Crystal record: Be2Cd3STe4 (Imm2)

This crystal was derived from Zn5STe4 (Imm2; itself a constructed crystal) by replacing Zn by Be, then replacing 60% of the Be by Cd in an ordered pattern.

We optimised the atoms and lattice with plane-wave HSE06 in our DFT code, keeping the symmetry. For comparison we relaxed it with r2SCAN (our DFT code).

Computing times, on virtual CPUs of a shared AMD EPYC server
Method | k-points | One run
HSE06 (our DFT code) | 4×4×4 | 1.8 min on 4 CPUs
r2SCAN (our DFT code) | 7×7×7 | 2.2 min on 2 CPUs
SCAN (VASP) | 7×7×7 | not given
HSE12s (our DFT code) | 4×4×4 | 2.1 min on 4 CPUs
One run is the wall time to compute the 10-atom cell from scratch, at fixed geometry with those k-points, plus any analysis of its bands, orbitals and charges, which differs between methods. Semilocal runs correct the energies, forces and stresses of HSE06 (our DFT code) and HSE12s (our DFT code) for a coarse k-mesh, and a single run's time leaves them out.

Spin-orbit coupling is left out of the properties listed below, though the crystal holds Te. The formation energy's elemental references include the S8 molecule. The HSE06 k-mesh is coarse, which can put its gap about 0.05 eV off.

The crystal is orthorhombic (Imm2). Its primitive cell in JSON:
{"lattice_angstrom": [[-4.2361, 0.0, 0.0], [0.0, 0.0, -6.1131], [2.1181, -10.5684, -3.0565]], "species": ["S", "Cd", "Cd", "Cd", "Be", "Be", "Te", "Te", "Te", "Te"], "fractional": [[0.5, 0.7418, 0.0], [0.0, 0.9956, 0.0], [0.7991, 0.2596, 0.5983], [0.2009, 0.8579, 0.4017], [0.5826, 0.4671, 0.1653], [0.4174, 0.6324, 0.8347], [0.9066, 0.4237, 0.8131], [0.0934, 0.2368, 0.1869], [0.6816, 0.5859, 0.3632], [0.3184, 0.9491, 0.6368]]}

At 0 K, HSE06 finds no imaginary vibration at the zone centre. Its HSE06 energy of mixing from Be5STe4 and Cd5STe4 in the Imm2 structure is +27 meV/atom.

Property | Method and value
Band gap (eV) | HSE06 gives 1.81, r2SCAN gives 1.43
Formation energy (eV/atom) | HSE06 gives −0.580, r2SCAN gives −0.568
Volume per atom (Å³) | HSE06 gives 27.37, r2SCAN gives 27.48

In HSE06 the gap is nearly direct. Local-orbital PBEsol+D3(BJ) in the program GPAW disagrees on the band gap, giving 0.86 eV. OptB86b-vdW in the program VASP disagrees on the band gap, giving 0.91 eV.